Relaxed structures from a DFT study of one Au atom on free-standing monolayer 1H-WS2 with O in place of one S of the upper face

They can include metastable forms and reference structures, such as a clean host or a free molecule. Learned potentials proposed many of the starting structures, and made any amorphous part.

A slab (AuOS53W27, net moment 1 μB), relaxed in r2SCAN+rVV10:
82
Lattice="14.2655 8.2362 0 -14.2655 8.2362 0 0 0 17" pbc="T T F"
S 0.006 0.005 5.732
S -1.593 2.743 5.876
S 1.6 2.744 5.875
S -4.758 2.752 5.912
S 4.764 2.752 5.912
S -9.503 5.493 5.904
S -6.337 5.495 5.923
S -3.169 5.49 5.917
S 0.003 5.498 5.903
S 3.175 5.492 5.918
S 6.341 5.496 5.922
S 9.506 5.492 5.9
S -7.923 8.243 5.918
S -4.754 8.238 5.926
S -1.583 8.238 5.921
S 1.59 8.239 5.922
S 4.757 8.24 5.927
S 7.929 8.244 5.918
S -11.09 8.253 5.876
S 11.096 8.255 5.873
S -6.336 10.984 5.923
S -3.167 10.982 5.913
S 0.005 10.977 5.908
S 3.169 10.986 5.919
S 6.341 10.985 5.923
S -1.572 13.724 5.871
S 1.58 13.725 5.874
W -1.52 0.881 7.388
W 1.528 0.885 7.389
W 0.003 3.644 7.442
W -11.108 6.42 7.443
W 11.11 6.42 7.437
W 0.007 14.721 7.384
W -3.16 3.648 7.468
W 3.166 3.649 7.469
W -6.338 3.664 7.484
W 6.343 3.665 7.484
W -7.93 6.412 7.479
W -4.75 6.405 7.487
W -1.581 6.4 7.478
W 1.586 6.401 7.478
W 4.756 6.406 7.487
W 7.934 6.412 7.477
W -9.524 9.157 7.469
W -6.341 9.155 7.487
W -3.166 9.157 7.484
W 0.003 9.155 7.482
W 3.17 9.158 7.487
W 6.347 9.156 7.487
W 9.53 9.157 7.469
W -4.745 11.906 7.479
W -1.574 11.908 7.461
W 1.576 11.915 7.469
W 4.751 11.906 7.48
O 0.005 0.004 8.468
S -4.739 2.742 9.039
S -1.549 2.68 8.999
S 1.556 2.683 9
S 4.746 2.742 9.038
S -9.534 5.51 9.03
S -6.343 5.495 9.047
S -3.158 5.474 9.042
S 0.003 5.463 9.029
S 3.164 5.475 9.042
S 6.349 5.496 9.046
S 9.539 5.511 9.029
S -11.166 8.246 9
S -7.943 8.243 9.043
S -4.752 8.239 9.049
S -1.581 8.233 9.045
S 1.585 8.234 9.046
S 4.757 8.24 9.05
S 7.949 8.242 9.041
S 11.173 8.244 9.001
S -6.332 10.99 9.046
S -3.153 11.001 9.041
S 0 10.999 9.038
S 3.159 11.003 9.042
S 6.338 10.99 9.047
S -1.548 13.784 8.975
S 1.548 13.793 9.001
Au -1.871 13.544 11.268

A slab (AuOS53W27, net moment 1 μB), relaxed in r2SCAN+rVV10:
82
Lattice="14.2655 8.2362 0 -14.2655 8.2362 0 0 0 17" pbc="T T F"
S -0.001 0 5.96
S -4.762 2.749 6.139
S -1.599 2.745 6.094
S 1.597 2.746 6.094
S 4.76 2.749 6.138
S -9.507 5.488 6.131
S -3.174 5.49 6.145
S -0.001 5.495 6.131
S 3.172 5.49 6.145
S 9.505 5.488 6.131
S -11.089 8.247 6.094
S -7.926 8.239 6.145
S 7.924 8.239 6.145
S 11.087 8.247 6.094
S -3.169 10.98 6.145
S -0.001 10.975 6.138
S 3.167 10.98 6.145
S -1.58 13.715 6.094
S 1.578 13.715 6.094
S -6.341 5.492 6.151
S 6.339 5.492 6.15
S -4.756 8.236 6.156
S -1.588 8.235 6.151
S 1.585 8.235 6.151
S 4.754 8.236 6.156
S -6.34 10.98 6.151
S 6.338 10.98 6.151
W -1.533 0.884 7.601
W 1.532 0.885 7.601
W -0.001 14.703 7.601
W -3.162 3.645 7.693
W -0.001 3.638 7.667
W 3.16 3.645 7.693
W -6.341 3.66 7.711
W 6.339 3.66 7.711
W -11.116 6.417 7.667
W -7.934 6.409 7.706
W -4.755 6.402 7.715
W -1.584 6.397 7.706
W 1.583 6.397 7.706
W 4.753 6.402 7.715
W 7.933 6.409 7.706
W 11.114 6.417 7.667
W -9.529 9.151 7.693
W -6.345 9.152 7.715
W -3.169 9.154 7.715
W -0.001 9.152 7.711
W 3.167 9.154 7.715
W 6.343 9.152 7.715
W 9.527 9.151 7.693
W -4.75 11.902 7.706
W -1.577 11.912 7.693
W 1.575 11.912 7.693
W 4.748 11.902 7.706
O -0.001 0 8.699
S -1.551 2.67 9.223
S 1.549 2.67 9.223
S -11.18 8.244 9.223
S 11.177 8.243 9.223
S -1.538 13.795 9.223
S 1.536 13.795 9.223
S -4.741 2.736 9.264
S 4.739 2.737 9.263
S -9.541 5.508 9.255
S -6.348 5.491 9.274
S -3.162 5.469 9.269
S -0.001 5.456 9.255
S 3.16 5.469 9.269
S 6.346 5.491 9.274
S 9.54 5.508 9.255
S -7.949 8.239 9.269
S -4.756 8.236 9.278
S -1.583 8.23 9.274
S 1.581 8.23 9.274
S 4.754 8.236 9.278
S 7.947 8.239 9.269
S -6.337 10.987 9.274
S -3.157 11 9.269
S -0.001 10.999 9.263
S 3.155 11 9.269
S 6.335 10.987 9.274
Au -14.245 8.24 11.04

A slab (AuOS53W27, net moment 1 μB), relaxed in r2SCAN+rVV10:
82
Lattice="14.2655 8.2362 0 -14.2655 8.2362 0 0 0 17" pbc="T T F"
Au -0.021 0.028 5.699
S -0.001 0 8.016
S -1.599 2.739 8.128
S 1.596 2.739 8.128
S -11.096 8.25 8.128
S 11.094 8.25 8.128
S -1.575 13.719 8.128
S 1.572 13.719 8.128
S -4.762 2.748 8.164
S 4.76 2.748 8.164
S -9.51 5.489 8.156
S -6.342 5.492 8.173
S -3.174 5.487 8.169
S -0.001 5.492 8.156
S 3.171 5.487 8.169
S 6.34 5.492 8.173
S 9.507 5.489 8.155
S -7.928 8.239 8.169
S -4.756 8.236 8.178
S -1.588 8.234 8.173
S 1.585 8.234 8.173
S 4.754 8.236 8.178
S 7.925 8.239 8.169
S -6.339 10.981 8.173
S -3.168 10.981 8.169
S -0.001 10.975 8.164
S 3.165 10.981 8.168
S 6.337 10.981 8.173
W -1.532 0.883 9.65
W 1.529 0.883 9.65
W -0.001 14.705 9.649
W -3.165 3.645 9.721
W -0.001 3.639 9.695
W 3.162 3.646 9.721
W -6.342 3.66 9.735
W 6.34 3.66 9.735
W -11.115 6.416 9.695
W -7.935 6.409 9.73
W -4.755 6.402 9.738
W -1.585 6.397 9.73
W 1.583 6.397 9.73
W 4.753 6.402 9.738
W 7.932 6.409 9.73
W 11.113 6.416 9.695
W -9.527 9.152 9.721
W -6.345 9.152 9.738
W -3.169 9.154 9.738
W -0.001 9.15 9.735
W 3.167 9.154 9.738
W 6.343 9.152 9.738
W 9.525 9.152 9.721
W -4.749 11.902 9.73
W -1.577 11.91 9.721
W 1.575 11.909 9.721
W 4.747 11.902 9.73
O -0.001 -0.001 10.729
S -4.745 2.738 11.29
S -1.555 2.681 11.256
S 1.553 2.681 11.256
S 4.743 2.738 11.29
S -9.539 5.506 11.28
S -6.348 5.492 11.297
S -3.164 5.472 11.294
S -0.001 5.459 11.28
S 3.161 5.472 11.293
S 6.346 5.492 11.297
S 9.536 5.506 11.28
S -11.167 8.241 11.256
S -7.946 8.239 11.293
S -4.756 8.236 11.301
S -1.584 8.229 11.297
S 1.582 8.229 11.297
S 4.754 8.236 11.3
S 7.944 8.238 11.293
S 11.165 8.241 11.256
S -6.337 10.986 11.297
S -3.159 10.997 11.293
S -0.001 10.995 11.289
S 3.157 10.997 11.293
S 6.334 10.986 11.297
S -1.546 13.785 11.256
S 1.544 13.785 11.255

A slab (AuOS53W27, net moment 1 μB), relaxed in r2SCAN+rVV10:
82
Lattice="14.2655 8.2362 0 -14.2655 8.2362 0 0 0 17" pbc="T T F"
Au -1.51 13.646 5.772
S -0.002 -0.001 7.915
S -1.599 2.738 8.056
S 1.594 2.739 8.055
S 4.758 2.748 8.09
S -9.51 5.489 8.082
S -6.343 5.492 8.1
S -3.175 5.487 8.096
S -0.003 5.494 8.082
S 3.169 5.488 8.096
S 6.337 5.492 8.101
S 9.504 5.49 8.084
S -11.098 8.249 8.056
S -7.929 8.24 8.096
S -4.758 8.236 8.105
S -1.589 8.235 8.102
S 1.583 8.235 8.101
S 4.752 8.236 8.105
S 7.924 8.239 8.097
S 11.092 8.248 8.056
S -6.34 10.981 8.102
S -3.168 10.981 8.097
S -0.004 10.975 8.091
S 3.162 10.982 8.096
S 6.335 10.981 8.1
S 9.502 10.984 8.09
S -1.576 13.72 8.091
S 1.571 13.722 8.056
W 1.521 0.881 9.57
W -3.166 3.644 9.647
W -0.003 3.641 9.621
W 3.16 3.645 9.647
W -11.114 6.416 9.623
W 11.105 6.419 9.63
W 12.74 9.115 9.57
W -9.53 9.153 9.647
W 9.524 9.154 9.648
W 1.571 11.911 9.648
W 0.003 14.717 9.578
W 6.337 3.661 9.662
W -7.936 6.409 9.657
W -4.756 6.401 9.665
W -1.586 6.397 9.657
W 1.58 6.397 9.657
W 4.75 6.402 9.665
W 7.929 6.408 9.658
W -6.347 9.151 9.665
W -3.171 9.153 9.667
W -0.002 9.15 9.664
W 3.164 9.155 9.665
W 6.341 9.152 9.665
W -4.75 11.903 9.659
W -1.578 11.905 9.656
W 4.746 11.903 9.657
W 7.922 11.897 9.662
O -0.001 0.003 10.655
S -4.746 2.739 11.217
S -1.555 2.678 11.179
S 1.55 2.68 11.179
S 4.74 2.738 11.217
S -9.539 5.506 11.208
S -6.349 5.492 11.224
S -3.165 5.47 11.22
S -0.003 5.459 11.208
S 3.159 5.471 11.22
S 6.342 5.492 11.225
S 9.53 5.506 11.212
S -11.171 8.242 11.179
S -7.949 8.239 11.22
S -4.759 8.235 11.229
S -1.586 8.229 11.225
S 1.581 8.229 11.225
S 4.752 8.236 11.228
S 7.942 8.239 11.221
S 11.165 8.245 11.183
S -6.339 10.986 11.224
S -3.163 10.995 11.225
S -0.001 10.993 11.222
S 3.154 10.999 11.22
S 6.333 10.987 11.224
S -1.546 13.788 11.188
S 1.545 13.788 11.184

A slab (AuOS53W27, net moment 1 μB), relaxed in r2SCAN+rVV10:
82
Lattice="14.2655 8.2362 0 -14.2655 8.2362 0 0 0 17" pbc="T T F"
Au -0.011 1.83 5.859
S -0.001 0.006 7.815
S -4.762 2.75 8.003
S -1.592 2.737 7.962
S 1.59 2.737 7.962
S 4.76 2.75 8.003
S -6.342 5.493 8.013
S -3.175 5.487 8.01
S -0.001 5.493 7.991
S 3.173 5.487 8.009
S 6.34 5.492 8.013
S 9.507 5.489 7.994
S -11.096 8.248 7.962
S -7.928 8.24 8.008
S -4.756 8.236 8.018
S -1.588 8.234 8.014
S 1.586 8.234 8.014
S 4.754 8.236 8.018
S 7.926 8.24 8.008
S 11.094 8.249 7.962
S -6.339 10.981 8.013
S -3.167 10.98 8.009
S -0.001 10.974 8.005
S 3.165 10.98 8.009
S 6.337 10.981 8.013
S -1.573 13.718 7.97
S 1.571 13.718 7.97
S 4.756 13.725 7.994
W -1.524 0.88 9.477
W 1.522 0.88 9.477
W -0.001 3.639 9.531
W -11.115 6.416 9.532
W 11.113 6.416 9.532
W -0.001 14.708 9.489
W -3.167 3.646 9.565
W 3.165 3.646 9.565
W -6.343 3.661 9.575
W 6.34 3.66 9.575
W -7.935 6.409 9.569
W -4.756 6.403 9.579
W -1.584 6.395 9.569
W 1.583 6.395 9.569
W 4.754 6.403 9.578
W 7.933 6.409 9.569
W -0.001 9.15 9.575
W -9.53 9.153 9.557
W -6.346 9.152 9.577
W -3.169 9.154 9.578
W 3.167 9.154 9.578
W 6.344 9.152 9.577
W 9.528 9.153 9.557
W -4.749 11.902 9.57
W -1.576 11.909 9.561
W 1.574 11.909 9.561
W 4.747 11.902 9.569
O -0.001 0 10.561
S -1.553 2.677 11.091
S 1.551 2.677 11.091
S 4.743 2.737 11.13
S -9.54 5.507 11.119
S -6.349 5.492 11.137
S -3.164 5.472 11.134
S -0.001 5.458 11.119
S 3.162 5.472 11.134
S 6.347 5.492 11.137
S 9.538 5.507 11.119
S -11.171 8.242 11.088
S -7.949 8.239 11.131
S -4.757 8.236 11.141
S -1.584 8.228 11.137
S 1.582 8.228 11.137
S 4.755 8.236 11.141
S 7.947 8.239 11.131
S 11.169 8.242 11.088
S -6.336 10.986 11.137
S -3.159 10.997 11.134
S -0.001 10.994 11.13
S 3.157 10.997 11.134
S 6.334 10.986 11.137
S 9.52 10.974 11.13
S -1.546 13.786 11.094
S 1.544 13.786 11.094

A slab (AuOS53W27, net moment 1 μB), relaxed in r2SCAN+rVV10:
82
Lattice="14.2655 8.2362 0 -14.2655 8.2362 0 0 0 17" pbc="T T F"
S -14.247 8.225 5.732
S -4.745 2.74 5.908
S -1.578 2.731 5.87
S 1.617 2.732 5.873
S -9.489 5.481 5.903
S -6.323 5.485 5.921
S -3.155 5.484 5.912
S 0.019 5.49 5.899
S 3.191 5.48 5.917
S 6.359 5.485 5.922
S -11.077 8.241 5.875
S -7.909 8.232 5.917
S -4.738 8.23 5.925
S -1.568 8.227 5.922
S 1.606 8.229 5.921
S 4.774 8.228 5.927
S 7.946 8.231 5.918
S 11.113 8.238 5.874
S -9.487 10.977 5.912
S -6.321 10.973 5.922
S -3.149 10.973 5.917
S 0.018 10.967 5.911
S 3.185 10.973 5.917
S 6.356 10.972 5.922
S -4.741 13.716 5.904
S -1.556 13.71 5.876
S 1.593 13.71 5.875
W 0.022 3.637 7.436
W -11.094 6.407 7.441
W -12.725 9.108 7.388
W 12.761 9.102 7.383
W -3.136 14.642 7.442
W 0.019 14.702 7.388
W -3.149 3.641 7.461
W 3.181 3.637 7.468
W -6.322 3.652 7.482
W -7.916 6.401 7.477
W -4.736 6.396 7.484
W -1.565 6.388 7.478
W 1.602 6.391 7.476
W 4.772 6.394 7.487
W 7.952 6.4 7.479
W -9.51 9.145 7.468
W -6.327 9.144 7.486
W -3.15 9.146 7.486
W 0.019 9.143 7.483
W 3.186 9.147 7.486
W 6.363 9.144 7.487
W 9.548 9.146 7.468
W -7.907 11.889 7.484
W -4.731 11.894 7.478
W -1.557 11.902 7.468
W 1.593 11.902 7.468
W 4.767 11.895 7.478
O -14.248 8.226 8.467
S -4.723 2.732 9.038
S -1.537 2.68 8.974
S 1.57 2.671 9.001
S -9.519 5.499 9.028
S -6.328 5.485 9.044
S -3.145 5.463 9.041
S 0.02 5.452 9.029
S 3.18 5.464 9.041
S 6.365 5.484 9.046
S -11.153 8.234 8.998
S -7.929 8.231 9.041
S -4.738 8.228 9.049
S -1.565 8.221 9.046
S 1.602 8.223 9.046
S 4.774 8.228 9.049
S 7.966 8.232 9.041
S 11.188 8.231 9
S -9.505 10.966 9.038
S -6.318 10.978 9.046
S -3.139 10.99 9.042
S 0.018 10.988 9.038
S 3.176 10.991 9.041
S 6.355 10.979 9.045
S -4.71 13.733 9.029
S -1.525 13.779 8.999
S 1.562 13.78 8.999
Au -1.573 3.067 11.268
